Relaxed structures from a DFT study of an As dangling bond (backed by one As, one Ga and one In) near the interface of Al2O3 on As-terminated In0.5Ga0.5As(001)

They can include metastable forms and reference structures, such as a clean host or a free molecule. Learned potentials proposed many of the starting structures, and made any amorphous part.

A reaction's end (Al58As56Ga24H5In24O81, charge +1), relaxed in r2SCAN:
248
Lattice="11.849 0 0 0 11.7451 0 -0.5169 -0.4714 31.2563" pbc="T T T"
As 7.939 2.061 0.219
As 4.106 4.722 0.186
As 0.555 6.572 0.219
As 8.397 7.904 0.156
As 9.852 9.968 0.168
As 0.932 0.749 0.273
As 10.621 4.817 0.278
H 5.206 5.754 0.387
As 3.759 9.515 0.933
In 6.317 9.138 1.185
In -0.006 2.855 1.55
In 5.699 2.931 1.578
Ga 2.428 5.843 1.648
In 11.565 8.718 1.682
Ga 8.829 11.686 1.698
Ga 9.087 5.943 1.804
Ga 2.536 11.613 1.848
As 3.867 7.633 2.622
H 7.283 7.295 2.931
H 6.533 7.35 2.886
As 4.123 1.391 3.049
As 7.403 4.397 2.999
As 10.123 1.524 3.087
As 1.443 4.27 3.233
As 7.401 10.352 3.21
As 1.216 10.172 3.296
As 10.167 7.359 3.437
In 5.684 -0.024 4.629
Ga 2.837 2.845 4.622
Ga 8.691 2.882 4.569
Ga 2.702 8.749 4.578
In 11.554 0.034 4.681
In 11.714 5.723 4.746
Ga 8.728 8.846 4.722
In 5.982 5.634 4.795
As 1.444 1.408 6.099
As 7.322 1.435 6.073
As 4.144 4.35 6.101
As 10.018 4.309 6.131
As 1.46 7.263 6.124
As 4.106 10.197 6.063
As 7.338 7.366 6.162
As 10.06 10.274 6.201
Ga 2.779 -0.084 7.576
Ga 8.667 -0.017 7.607
In 5.766 2.879 7.617
In 11.671 2.859 7.587
Ga 2.786 5.822 7.606
Ga 8.698 5.827 7.611
In 11.693 8.745 7.603
In 5.685 8.792 7.628
As 1.415 4.348 9.043
As 4.147 1.389 9.052
As 10.067 1.4 9.056
As 7.333 4.372 9.084
As 4.142 7.253 9.07
As 10.064 7.288 9.068
As 1.431 10.215 9.076
As 7.324 10.25 9.068
In 11.658 -0.071 10.544
Ga 2.778 2.871 10.511
Ga 8.723 2.882 10.512
In 11.629 5.773 10.541
Ga 2.77 8.697 10.537
Ga 8.691 8.774 10.546
In 5.752 -0.05 10.588
In 5.705 5.799 10.588
As 1.391 1.446 11.975
As 7.37 1.468 12.01
As 4.124 4.291 12.046
As 10.078 4.268 12.032
As 1.369 7.237 11.992
As 7.315 7.287 12.001
As 4.185 10.122 11.974
As 10.08 10.217 12.031
Ga 2.79 -0.1 13.296
Ga 8.66 5.762 13.405
Ga 8.758 0.028 13.475
Ga 2.67 5.725 13.473
In -0.194 8.702 13.513
In -0.169 2.844 13.595
In 5.792 2.889 13.561
In 5.752 8.7 13.588
As 4.137 1.289 14.787
As 1.432 10.298 14.808
As 4.012 7.163 14.917
As 9.972 7.178 14.879
As 7.415 10.316 14.888
As 10.128 1.382 15.131
As 1.387 4.298 15.131
As 7.322 4.463 15.055
Ga 8.78 8.818 16.319
Ga 2.85 8.897 16.268
In 5.62 -0.168 16.372
Ga 2.779 2.568 16.407
Ga 8.7 2.961 16.468
In 11.521 5.813 16.5
In -0.091 -0.195 16.61
In 5.509 5.758 16.572
As 0.759 8.008 17.495
As 6.586 7.994 17.52
H 8.423 0.349 17.72
As 2.118 0.622 17.782
As 7.319 1.39 17.761
As 4.55 3.556 17.753
As 10.645 9.5 17.924
As 4.674 9.627 17.866
As 9.995 4.505 18.256
H 1.097 7.735 18.947
Al 2.997 3.951 19.455
O 9.578 -0.258 19.747
O 1.392 4.654 19.789
O 6.861 5.882 19.84
Al -0.175 3.732 19.895
Al 6.901 7.821 19.922
O -0.01 1.941 19.99
Al 8.62 5.687 19.979
Al 1.573 1.043 20.095
Al 7.459 1.729 20.195
O 6.919 9.588 20.215
O 4.487 0.328 20.33
O 8.768 7.463 20.389
Al 10.391 1.025 20.504
O 9.13 2.314 20.536
Al 8.31 10.647 20.526
O 3.807 5.144 20.591
Al 5.598 10.795 20.626
O 2.744 2.491 20.662
O 6.084 2.773 20.717
Al 4.489 1.938 20.779
O 7.102 0.15 20.943
Al 5.46 5.725 20.898
Al 2.113 5.818 21.086
O 5.433 7.491 21.115
O 1.153 -0.146 21.291
O 2.604 7.492 21.457
O 11.143 3.842 21.627
O 8.724 4.925 21.606
Al 9.84 8.216 21.649
O 0.369 6.35 21.679
O -0.308 8.863 21.848
O 9.124 9.842 21.879
Al 9.334 3.299 22.034
Al 4.118 8.287 22.044
O 4.71 10.005 22.027
O 10.502 0.696 22.284
O 6.227 5.097 22.427
Al 0.661 10.369 22.372
O 4.41 2.609 22.518
Al 6.172 3.294 22.474
O 2.003 4.749 22.549
Al 1.051 7.82 22.453
O 7.79 2.523 22.656
Al 0.197 4.936 22.699
Al 2.716 3.174 22.753
Al 7.913 5.858 22.929
O 9.26 7.131 22.969
O 1.927 9.364 23.073
Al 9.748 10.827 23.205
Al 11.42 1.808 23.335
O 1.236 2.41 23.3
Al 4.782 10.93 23.588
O 5.893 0.693 23.748
O 10.102 2.956 23.697
O 4.076 7.681 23.757
O 11.409 10.669 23.825
O 8.467 -0.029 23.997
Al 7.48 1.432 24.009
O 3.528 0.453 24.144
O 1.152 7.319 24.191
O 6.103 3.105 24.329
O 7.085 7.013 24.265
Al 4.635 1.881 24.437
O 8.302 4.813 24.396
O -0.401 5.12 24.39
O 6.115 9.947 24.376
O 9.053 9.395 24.546
O 3.223 3.229 24.632
Al 8.822 7.674 24.608
Al 2.555 8.537 24.616
Al 5.383 7.152 24.808
Al 9.944 4.247 24.928
O 3.764 9.916 24.892
Al 7.703 10.4 24.94
O 0.013 1.313 24.983
Al 6.654 4.594 25.108
Al 1.542 2.312 25.218
O 5.083 5.445 25.281
Al -0.112 -0.361 25.402
Al 0.722 6.109 25.435
Al 3.014 -0.367 25.708
O 7.93 1.615 25.794
Al 3.562 4.565 25.808
O 9.689 6.927 25.884
O 2.408 5.832 25.968
Al 5.317 9.808 26.011
O 1.359 10.643 25.97
O 2.462 1.221 26.316
O 4.962 1.834 26.256
O 0.996 3.556 26.291
O 5.33 8.054 26.357
O 2.242 8.35 26.397
O 10.395 0.026 26.531
O 9.85 3.41 26.474
Al 9.542 1.624 26.629
O 7.1 10.242 26.587
Al 6.569 2.259 26.729
O 6.795 4.031 26.75
O 4.358 10.974 26.984
O 0.269 6.625 27.147
Al 10.319 7.68 27.325
O 11.175 9.24 27.319
O 3.578 3.759 27.426
Al 1.162 9.47 27.409
Al 3.546 1.945 27.533
Al 2.205 6.886 27.524
Al 1.123 3.535 28.018
Al 10.705 10.826 28.048
Al 5.213 7.547 28.073
O 8.557 8.364 28.091
O 3.88 6.425 28.248
Al 7.767 9.941 28.209
Al 9.706 3.661 28.34
Al 6.754 4.784 28.341
O 6.911 1.886 28.378
O 9.405 1.882 28.409
O 6.619 6.539 28.43
O 0.567 11.053 28.454
O -0.474 4.083 28.642
O 1.914 2.041 28.676
O 1.77 5.173 28.668
Al 4.776 11.109 28.732
O 9.074 11.073 28.67
O 8.447 4.845 28.754
O 10.245 6.7 28.81
O 1.816 8.352 28.761
O 4.478 1.234 28.919
O 4.705 9.009 28.935
Al 3.644 4.777 28.958
Al -0.038 5.813 28.954
Al 8.428 6.8 29.049
O 6.578 11.005 29.048
Al 8.028 0.734 29.21
O 5.451 4.005 29.218
Al 1.639 0.387 29.444
O 3.057 10.912 29.454
Al 5.723 2.263 29.671
Al 3.081 9.126 29.718

A reaction's end (Al58As56Ga24H5In24O81, charge +1), relaxed in r2SCAN:
248
Lattice="11.849 0 0 0 11.7451 0 -0.5169 -0.4714 31.2563" pbc="T T T"
As 0.886 0.754 0.2
As 7.942 2.103 0.226
As 4.129 4.745 0.206
As 8.446 7.71 0.164
As 10.565 4.779 0.393
H 5.222 5.77 0.459
As 0.585 6.449 0.461
As 3.27 9.327 0.604
As 9.711 9.792 0.609
In 11.743 2.727 1.593
Ga 2.541 11.468 1.631
Ga 8.485 0.041 1.701
In 5.657 2.921 1.655
Ga 2.528 5.668 1.874
In 11.714 8.576 1.891
Ga 9.008 5.781 1.993
In 5.333 8.898 2.003
As 4.064 1.275 3.01
As 10.028 1.363 3.138
As 7.3 4.363 3.152
As 7.256 10.164 3.189
As 1.361 4.086 3.313
As 3.99 7.09 3.338
As 1.335 10.122 3.361
As 10.11 7.28 3.515
Ga 8.641 2.8 4.622
Ga 2.802 2.692 4.688
In 11.523 11.605 4.717
In 5.628 11.656 4.66
In 11.675 5.623 4.808
In 5.671 5.679 4.766
Ga 2.687 8.63 4.798
Ga 8.613 8.704 4.805
As 1.379 1.276 6.147
As 7.276 1.34 6.115
As 4.108 4.162 6.197
As 9.976 4.208 6.181
As 1.361 7.155 6.249
As 7.236 7.211 6.196
As 4.093 10.14 6.167
As 9.978 10.155 6.231
Ga 8.62 -0.112 7.642
In 11.637 2.761 7.628
Ga 2.747 5.673 7.647
Ga 8.63 5.726 7.637
In 5.714 2.746 7.692
In 11.591 8.646 7.688
In 5.672 8.693 7.691
Ga 2.723 11.574 7.654
As 4.101 1.276 9.134
As 10.023 1.31 9.085
As 1.365 4.244 9.103
As 7.286 4.271 9.121
As 4.091 7.152 9.091
As 9.981 7.175 9.128
As 1.371 10.113 9.122
As 7.29 10.166 9.123
Ga 8.689 2.801 10.541
In 5.715 -0.15 10.65
In 11.619 -0.147 10.578
Ga 2.742 2.783 10.563
In 5.666 5.721 10.61
In 11.587 5.687 10.582
Ga 2.73 8.599 10.566
Ga 8.645 8.691 10.598
As 1.352 1.363 12.014
As 7.338 1.394 12.038
As 1.331 7.154 12.025
As 7.264 7.21 12.037
As 4.142 10.022 12.015
As 4.091 4.22 12.076
As 10.041 4.184 12.069
As 10.044 10.146 12.061
Ga 2.761 -0.176 13.323
Ga 8.631 5.696 13.421
Ga 8.735 -0.031 13.498
Ga 2.646 5.656 13.501
In -0.215 8.646 13.531
In -0.191 2.775 13.626
In 5.772 2.832 13.579
In 5.716 8.625 13.633
As 4.116 1.23 14.794
As 1.4 10.238 14.839
As 9.944 7.128 14.881
As 7.389 10.263 14.901
As 3.976 7.093 14.958
As 7.3 4.409 15.07
As 10.107 1.32 15.158
As 1.369 4.235 15.153
Ga 2.827 8.848 16.292
Ga 8.76 8.77 16.321
In 5.602 -0.211 16.382
Ga 2.767 2.507 16.416
Ga 8.687 2.917 16.471
In 11.512 5.781 16.485
In -0.109 -0.243 16.644
In 5.505 5.707 16.596
As 0.733 7.965 17.515
As 6.564 7.968 17.508
H 8.412 0.308 17.726
As 2.119 0.568 17.79
As 7.31 1.351 17.765
As 4.561 3.486 17.755
As 10.616 9.45 17.939
As 4.649 9.593 17.875
As 9.986 4.501 18.236
H 1.051 7.666 18.966
Al 3.021 3.975 19.43
O 9.627 -0.219 19.724
O 1.422 4.689 19.736
Al -0.15 3.768 19.845
O 6.895 5.911 19.81
Al 6.937 7.865 19.895
O 0.021 1.982 19.956
Al 8.649 5.725 19.955
Al 1.595 1.078 20.08
Al 7.489 1.762 20.185
O 6.961 9.641 20.162
O 4.55 0.387 20.292
O 8.79 7.501 20.385
Al 10.425 1.072 20.482
O 9.158 2.354 20.506
O 3.842 5.187 20.541
Al 8.356 10.688 20.499
Al 5.651 10.851 20.605
Al 4.53 2.002 20.729
O 2.762 2.526 20.66
O 6.131 2.829 20.689
Al 5.496 5.77 20.865
O 7.153 0.187 20.95
Al 2.153 5.869 21.025
O 5.481 7.537 21.078
O 1.174 -0.091 21.286
O 2.661 7.543 21.398
O 11.168 3.888 21.573
O 8.764 4.979 21.586
O 0.411 6.416 21.585
Al 9.876 8.265 21.634
O -0.275 8.917 21.833
O 9.157 9.89 21.861
Al 9.362 3.346 21.997
Al 4.17 8.344 21.993
O 4.758 10.063 21.994
O 10.526 0.757 22.262
Al 6.208 3.356 22.445
O 6.265 5.157 22.397
Al 1.108 7.872 22.382
Al 0.686 10.422 22.36
O 4.449 2.677 22.481
O 2.014 4.783 22.481
O 7.821 2.574 22.629
Al 0.214 5.01 22.607
Al 2.738 3.21 22.696
Al 7.955 5.925 22.899
O 9.324 7.183 22.966
O 1.964 9.416 23.026
Al 9.773 10.88 23.19
Al 11.442 1.864 23.317
O 1.27 2.44 23.29
Al 4.825 11 23.555
O 5.924 0.762 23.741
O 10.127 3.016 23.656
O 4.14 7.745 23.703
O 11.444 10.754 23.805
O 8.507 0.043 23.991
Al 7.508 1.499 23.994
O 3.562 0.539 24.096
O 1.274 7.306 24.081
O 7.13 7.087 24.214
O 6.146 3.174 24.301
O -0.366 5.181 24.299
O 6.166 10.014 24.341
Al 4.666 1.964 24.408
O 8.347 4.879 24.366
Al 2.623 8.585 24.541
O 9.094 9.458 24.517
O 3.256 3.317 24.596
Al 8.851 7.737 24.599
Al 5.436 7.216 24.767
O 3.803 9.996 24.833
Al 9.991 4.316 24.872
Al 7.746 10.464 24.927
O -0.007 1.43 25.005
Al 6.714 4.652 25.085
Al 1.562 2.417 25.185
O 5.157 5.509 25.25
Al 0.876 6.066 25.301
Al -0.095 -0.264 25.379
Al 3.052 -0.272 25.649
O 7.941 1.689 25.786
Al 3.654 4.628 25.783
O 2.539 5.921 25.924
O 9.624 6.976 25.929
O 1.392 10.765 25.921
Al 5.351 9.877 25.965
O 4.976 1.977 26.242
O 1.025 3.72 26.223
O 2.487 1.326 26.267
O 5.371 8.119 26.309
O 2.287 8.462 26.302
O 9.908 3.472 26.42
O 10.359 0.048 26.469
Al 9.575 1.679 26.566
O 7.135 10.307 26.567
Al 6.593 2.349 26.734
O 6.842 4.115 26.737
O 0.365 6.707 26.89
O 4.432 11.116 26.88
Al 10.664 7.567 27.183
O 11.203 9.265 27.234
Al 1.189 9.575 27.319
O 3.561 3.869 27.435
Al 2.213 7.007 27.439
Al 3.543 2.05 27.509
Al 1.145 3.664 27.963
Al 5.258 7.64 28.039
Al 10.671 10.832 27.971
O 3.886 6.545 28.237
Al 7.731 10.051 28.219
O 9.42 1.948 28.343
Al 9.739 3.722 28.257
Al 6.797 4.862 28.333
O 8.44 8.494 28.311
O 6.939 2.05 28.406
O 6.639 6.602 28.433
O 0.514 11.133 28.37
O 1.888 2.142 28.611
O 1.825 8.459 28.64
Al 4.791 11.241 28.637
O -0.457 4.123 28.671
O 8.52 4.938 28.699
O 1.735 5.299 28.69
O 9.093 11.134 28.704
O 10.404 6.787 28.776
O 4.751 9.165 28.811
O 4.49 1.358 28.883
Al 3.659 4.908 28.955
Al 8.524 6.873 28.986
O 6.589 11.197 28.996
Al 8.047 0.833 29.176
O 5.464 4.124 29.223
O 3.025 11.058 29.218
Al 1.588 0.472 29.344
Al -0.022 5.767 29.274
Al 3.101 9.289 29.575
Al 5.707 2.374 29.671
H 9.656 9.537 30.451
H 6.539 7.848 31.224

A reaction's end (Al58As56Ga24H5In24O81, charge +1), relaxed in r2SCAN:
248
Lattice="11.849 0 0 0 11.7451 0 -0.5169 -0.4714 31.2563" pbc="T T T"
H 5.893 0.171 0.01
H 5.219 11.594 0.1
As 7.976 2.088 0.216
As 4.105 4.71 0.181
As 0.567 6.573 0.233
As 8.371 7.858 0.175
As 9.797 9.931 0.178
As 0.948 0.708 0.287
As 10.623 4.826 0.295
H 5.179 5.769 0.381
As 3.759 9.43 0.973
In 6.268 8.898 1.353
In 11.811 2.82 1.54
In 5.74 2.973 1.585
Ga 2.416 5.772 1.657
In 11.563 8.729 1.681
Ga 8.779 11.657 1.698
Ga 9.082 5.975 1.809
Ga 2.563 11.601 1.874
As 3.835 7.552 2.715
As 4.147 1.412 3.039
As 7.38 4.508 2.987
As 10.07 1.516 3.08
As 1.407 4.227 3.238
As 7.373 10.295 3.234
As 1.218 10.175 3.305
As 10.175 7.373 3.441
In 5.824 5.911 4.549
In 5.673 -0.024 4.628
Ga 2.856 2.868 4.627
Ga 8.66 2.94 4.554
Ga 2.678 8.766 4.638
In 11.545 0.055 4.676
In 11.71 5.732 4.736
Ga 8.734 8.842 4.739
As 7.313 1.459 6.046
As 4.18 4.441 6.015
As 1.445 1.428 6.088
As 10.009 4.324 6.121
As 1.434 7.266 6.144
As 7.299 7.38 6.119
As 4.096 10.219 6.08
As 10.058 10.294 6.198
Ga 2.764 -0.057 7.581
Ga 8.661 0.011 7.592
In 5.757 2.939 7.554
In 11.668 2.875 7.577
Ga 2.799 5.824 7.582
Ga 8.661 5.835 7.574
In 5.691 8.81 7.625
In 11.675 8.766 7.611
As 4.148 1.438 9.017
As 10.062 1.42 9.046
As 1.414 4.368 9.027
As 10.031 7.299 9.043
As 7.319 4.388 9.068
As 4.136 7.269 9.056
As 1.422 10.233 9.075
As 7.319 10.278 9.059
In 11.648 -0.053 10.539
Ga 2.773 2.891 10.498
Ga 8.714 2.901 10.499
In 11.616 5.795 10.515
Ga 2.766 8.713 10.527
Ga 8.68 8.792 10.535
In 5.74 -0.013 10.562
In 5.695 5.818 10.576
As 1.387 1.465 11.963
As 7.363 1.487 11.998
As 4.118 4.308 12.037
As 10.073 4.289 12.016
As 1.359 7.252 11.976
As 7.307 7.303 11.991
As 4.182 10.148 11.954
As 10.072 10.231 12.023
Ga 2.785 -0.083 13.285
Ga 8.655 5.778 13.395
Ga 8.749 0.043 13.465
Ga 2.661 5.741 13.461
In -0.199 8.716 13.505
In -0.175 2.863 13.581
In 5.785 2.906 13.553
In 5.744 8.722 13.572
As 4.133 1.302 14.78
As 1.43 10.311 14.798
As 4.007 7.18 14.902
As 9.969 7.189 14.873
As 7.408 10.33 14.881
As 7.319 4.476 15.047
As 10.124 1.397 15.118
As 1.382 4.312 15.122
Ga 8.775 8.831 16.311
Ga 2.847 8.91 16.261
In 5.614 -0.156 16.368
Ga 2.776 2.583 16.399
Ga 8.696 2.972 16.46
In 11.516 5.823 16.496
In -0.093 -0.181 16.597
In 5.503 5.774 16.559
As 0.756 8.021 17.486
As 6.584 8.002 17.519
H 8.421 0.357 17.712
As 4.547 3.571 17.744
As 2.114 0.636 17.774
As 7.317 1.399 17.756
As 10.643 9.514 17.914
As 4.673 9.636 17.863
As 9.996 4.507 18.254
H 1.094 7.749 18.939
Al 2.998 3.946 19.455
O 9.572 -0.261 19.748
O 1.393 4.649 19.792
O 6.859 5.879 19.84
Al -0.176 3.727 19.895
Al 6.899 7.816 19.922
O -0.012 1.936 19.992
Al 8.619 5.683 19.979
Al 1.572 1.038 20.092
Al 7.457 1.725 20.192
O 6.916 9.581 20.22
O 4.479 0.318 20.334
O 8.768 7.458 20.389
Al 10.389 1.02 20.505
O 9.128 2.309 20.537
Al 8.306 10.642 20.528
O 3.807 5.136 20.596
Al 5.594 10.788 20.628
O 2.745 2.485 20.665
O 6.08 2.765 20.72
Al 4.487 1.927 20.788
O 7.097 0.146 20.939
Al 5.46 5.719 20.9
Al 2.112 5.81 21.09
O 5.432 7.484 21.117
O 1.156 -0.155 21.287
O 2.605 7.484 21.464
O 11.141 3.837 21.627
O 8.722 4.919 21.606
O 0.369 6.344 21.683
Al 9.839 8.21 21.652
O -0.308 8.856 21.851
O 9.124 9.835 21.878
Al 9.333 3.293 22.035
O 4.71 9.997 22.033
Al 4.118 8.279 22.051
O 10.503 0.689 22.284
O 6.227 5.089 22.429
Al 0.664 10.363 22.371
O 4.409 2.598 22.524
Al 6.17 3.286 22.477
Al 1.051 7.813 22.459
O 2 4.739 22.553
O 7.789 2.516 22.658
Al 0.195 4.929 22.7
Al 2.713 3.163 22.754
Al 7.912 5.85 22.93
O 9.258 7.124 22.972
O 1.928 9.358 23.078
Al 9.75 10.815 23.207
Al 11.42 1.798 23.339
O 1.237 2.395 23.304
Al 4.783 10.921 23.596
O 10.103 2.949 23.697
O 5.894 0.685 23.751
O 4.076 7.675 23.764
O 11.413 10.663 23.825
O 8.468 -0.039 23.997
Al 7.481 1.422 24.009
O 3.53 0.442 24.154
O 1.152 7.312 24.197
O 6.101 3.098 24.333
O 7.083 7.003 24.272
Al 4.635 1.872 24.442
O 8.302 4.804 24.396
O -0.401 5.113 24.392
O 6.116 9.94 24.384
O 9.057 9.385 24.544
O 3.221 3.219 24.637
Al 8.822 7.664 24.613
Al 2.555 8.531 24.623
Al 5.382 7.144 24.818
Al 9.943 4.239 24.928
O 3.768 9.907 24.903
Al 7.707 10.39 24.942
O 0.011 1.305 24.99
Al 6.653 4.588 25.108
Al 1.545 2.3 25.224
O 5.08 5.437 25.286
Al -0.107 -0.371 25.403
Al 0.722 6.1 25.438
Al 3.019 -0.378 25.72
O 7.932 1.606 25.793
Al 3.561 4.554 25.813
O 9.686 6.917 25.891
O 2.406 5.82 25.974
Al 5.323 9.801 26.022
O 1.361 10.632 25.974
O 2.465 1.21 26.325
O 4.963 1.823 26.262
O 0.997 3.544 26.297
O 5.332 8.047 26.367
O 2.241 8.34 26.405
O 10.391 0.009 26.525
O 9.852 3.401 26.473
Al 9.547 1.613 26.623
O 7.112 10.224 26.59
Al 6.572 2.251 26.728
O 6.795 4.023 26.749
O 4.364 10.963 27.001
O 0.264 6.612 27.15
Al 10.331 7.659 27.331
O 11.178 9.224 27.323
O 3.577 3.746 27.431
Al 1.165 9.46 27.418
Al 3.55 1.93 27.544
Al 2.203 6.874 27.53
Al 1.124 3.52 28.024
Al 10.706 10.813 28.042
Al 5.216 7.538 28.083
O 8.558 8.348 28.109
Al 7.777 9.93 28.214
Al 9.708 3.648 28.338
Al 6.755 4.773 28.34
O 3.88 6.417 28.252
O 6.915 1.885 28.378
O 9.41 1.868 28.402
O 6.621 6.527 28.434
O 0.562 11.044 28.453
O -0.473 4.068 28.65
O 1.914 2.025 28.684
O 1.769 5.161 28.672
O 9.084 11.061 28.68
O 8.449 4.831 28.754
O 10.247 6.685 28.822
O 1.815 8.332 28.769
Al 4.78 11.091 28.758
O 4.481 1.221 28.936
Al 3.643 4.768 28.958
Al -0.036 5.796 28.969
O 4.712 8.998 28.956
O 6.594 11.008 29.037
Al 8.428 6.78 29.054
Al 8.03 0.724 29.205
O 5.449 4 29.219
Al 1.636 0.367 29.448
O 3.04 10.88 29.448
Al 5.731 2.261 29.672
Al 3.082 9.097 29.731

A reaction's end (Al58As56Ga24H5In24O81, charge +1), relaxed in r2SCAN:
248
Lattice="11.849 0 0 0 11.7451 0 -0.5169 -0.4714 31.2563" pbc="T T T"
As 0.968 0.731 0.225
As 7.472 1.64 0.209
As 4.159 4.691 0.2
As 8.153 7.741 0.274
As 10.664 4.819 0.414
H 5.255 5.729 0.387
As 0.698 6.459 0.484
As 3.51 9.365 0.626
As 9.671 9.652 0.693
In 0.023 2.752 1.562
In 5.817 8.685 1.562
Ga 2.686 11.47 1.614
In 5.687 3.022 1.838
Ga 2.65 5.677 1.915
Ga 9.059 5.956 1.887
In 11.792 8.562 1.91
Ga 8.76 11.488 2.142
As 4.12 1.291 3.067
As 10.156 1.421 3.188
As 7.457 4.436 3.155
As 4.205 7.17 3.192
As 1.442 4.098 3.334
As 1.443 10.135 3.325
As 7.22 10.063 3.349
As 10.186 7.292 3.545
In 5.668 -0.072 4.722
Ga 2.866 2.707 4.73
Ga 8.71 2.833 4.66
In 5.741 5.718 4.729
Ga 2.843 8.627 4.706
In 11.649 11.595 4.742
In 11.75 5.635 4.818
Ga 8.69 8.689 4.871
As 7.352 1.357 6.132
As 1.454 1.288 6.189
As 4.2 4.191 6.193
As 10.058 4.227 6.209
As 1.488 7.177 6.196
As 7.306 7.189 6.234
As 4.146 10.133 6.188
As 10.073 10.165 6.251
Ga 2.825 5.692 7.638
Ga 8.702 -0.1 7.654
In 5.785 2.766 7.701
In 11.701 2.769 7.658
Ga 8.7 5.728 7.671
In 11.703 8.64 7.668
In 5.742 8.694 7.702
Ga 2.788 11.567 7.682
As 4.169 1.289 9.14
As 10.084 1.321 9.111
As 1.439 4.265 9.103
As 7.35 4.276 9.148
As 4.153 7.163 9.106
As 10.069 7.192 9.125
As 1.433 10.114 9.146
As 7.358 10.178 9.126
In -0.175 -0.146 10.593
Ga 2.801 2.795 10.566
Ga 8.744 2.806 10.566
In 5.721 5.729 10.624
In 11.65 5.693 10.588
Ga 2.792 8.603 10.585
Ga 8.716 8.701 10.595
In 5.777 -0.144 10.655
As 1.405 1.376 12.018
As 1.384 7.161 12.039
As 7.325 7.224 12.037
As 4.199 10.035 12.026
As 7.388 1.399 12.056
As 4.141 4.23 12.088
As 10.096 4.199 12.081
As 10.095 10.154 12.077
Ga 2.807 -0.167 13.327
Ga 8.677 5.709 13.43
Ga 8.781 -0.026 13.513
Ga 2.69 5.662 13.514
In -0.169 8.648 13.542
In -0.146 2.78 13.634
In 5.813 2.837 13.589
In 5.77 8.629 13.637
As 4.151 1.241 14.803
As 1.442 10.248 14.843
As 9.985 7.138 14.896
As 7.432 10.268 14.914
As 4.02 7.104 14.963
As 7.334 4.421 15.075
As 10.144 1.333 15.169
As 1.405 4.244 15.165
Ga 8.801 8.779 16.339
Ga 2.86 8.853 16.297
In 5.636 -0.206 16.381
Ga 2.792 2.512 16.424
Ga 8.715 2.93 16.476
In 11.542 5.784 16.501
In -0.077 -0.238 16.645
In 5.534 5.711 16.606
As 0.77 7.968 17.525
As 6.594 7.972 17.514
H 8.43 0.324 17.733
As 2.139 0.578 17.8
As 7.327 1.366 17.758
As 4.57 3.497 17.776
As 4.681 9.603 17.88
As 10.658 9.458 17.955
As 9.986 4.513 18.241
H 1.099 7.678 18.975
Al 3.002 3.974 19.432
O 9.605 -0.232 19.726
O 1.401 4.682 19.739
O 6.876 5.903 19.819
Al -0.169 3.76 19.852
Al 6.919 7.856 19.905
O -0.001 1.974 19.952
Al 8.632 5.72 19.96
Al 1.577 1.075 20.084
Al 7.467 1.76 20.178
O 6.94 9.629 20.175
O 4.518 0.388 20.298
O 8.77 7.494 20.395
Al 10.402 1.063 20.478
O 9.136 2.347 20.507
Al 8.327 10.685 20.502
O 3.817 5.183 20.551
Al 5.616 10.84 20.583
Al 4.509 2.005 20.728
O 2.737 2.527 20.668
O 6.113 2.826 20.693
O 7.121 0.183 20.933
Al 5.474 5.761 20.87
Al 2.124 5.863 21.027
O 5.454 7.529 21.078
O 1.144 -0.095 21.286
O 2.626 7.54 21.392
O 11.148 3.872 21.583
O 8.746 4.97 21.589
O 0.378 6.408 21.586
Al 9.846 8.263 21.645
O -0.307 8.914 21.834
O 9.127 9.889 21.866
Al 9.337 3.334 22.002
Al 4.138 8.338 21.985
O 4.721 10.057 21.979
O 10.495 0.753 22.261
Al 6.189 3.347 22.447
O 6.245 5.149 22.403
Al 1.074 7.869 22.377
Al 0.654 10.419 22.359
O 4.428 2.679 22.483
O 1.984 4.781 22.486
O 7.799 2.563 22.636
Al 0.185 5.006 22.614
Al 2.711 3.206 22.689
Al 7.935 5.916 22.9
O 9.295 7.176 22.976
O 1.931 9.411 23.022
Al 9.745 10.881 23.19
Al 11.414 1.861 23.311
O 1.242 2.434 23.284
Al 4.79 10.998 23.538
O 5.894 0.758 23.744
O 10.099 3.008 23.664
O 4.101 7.734 23.694
O 11.414 10.753 23.807
O 8.478 0.04 24
Al 7.474 1.495 24.007
O 3.531 0.537 24.081
O 1.232 7.307 24.08
O 7.098 7.067 24.223
O 6.127 3.167 24.305
O 11.444 5.183 24.304
O 6.129 10.008 24.32
Al 4.636 1.963 24.404
O 8.324 4.871 24.366
Al 2.584 8.578 24.538
O 9.068 9.447 24.507
O 3.221 3.315 24.589
Al 8.822 7.726 24.612
Al 5.395 7.201 24.755
O 3.764 9.987 24.815
Al 9.961 4.305 24.88
Al 7.712 10.444 24.907
O -0.041 1.428 25
Al 6.683 4.66 25.074
Al 1.525 2.417 25.174
O 5.114 5.498 25.242
Al 0.824 6.082 25.309
Al -0.128 -0.262 25.381
Al 3.016 -0.279 25.629
O 7.897 1.674 25.811
Al 3.605 4.631 25.773
O 2.488 5.922 25.927
Al 5.315 9.859 25.941
O 1.355 10.762 25.925
O 9.577 6.98 25.958
O 2.451 1.32 26.246
O 4.941 1.993 26.241
O 0.983 3.714 26.213
O 5.32 8.105 26.29
O 2.243 8.461 26.302
O 9.863 3.468 26.436
O 10.328 0.053 26.477
O 7.116 10.236 26.544
Al 9.537 1.678 26.575
Al 6.553 2.368 26.742
O 6.828 4.129 26.729
O 4.416 11.127 26.833
O 0.313 6.71 26.904
Al 10.605 7.557 27.231
O 11.159 9.256 27.256
Al 1.151 9.574 27.325
O 3.512 3.873 27.425
Al 2.163 7.011 27.446
Al 3.49 2.055 27.487
Al 1.102 3.666 27.952
Al 5.215 7.644 28.024
Al 10.636 10.828 27.975
O 3.84 6.555 28.238
Al 7.707 10.025 28.198
Al 9.69 3.728 28.274
Al 6.761 4.883 28.318
O 9.355 1.946 28.36
O 6.885 2.099 28.436
O 6.606 6.618 28.416
O 8.432 8.486 28.381
O 0.471 11.138 28.373
O 1.846 2.141 28.589
O 1.79 8.463 28.647
Al 4.747 11.233 28.587
O 11.352 4.114 28.665
O 1.696 5.289 28.696
O 9.053 11.127 28.7
O 8.465 4.928 28.758
O 10.357 6.768 28.83
O 4.725 9.188 28.763
O 4.436 1.357 28.854
Al 3.606 4.916 28.943
O 6.562 11.217 28.898
Al 7.976 0.817 29.113
Al 8.459 6.876 29.085
O 5.412 4.158 29.191
O 2.987 11.052 29.163
Al 1.564 0.472 29.327
Al -0.067 5.741 29.319
Al 5.596 2.419 29.648
Al 3.078 9.291 29.568
H 9.433 9.616 30.539
H 5.984 0.027 31.238
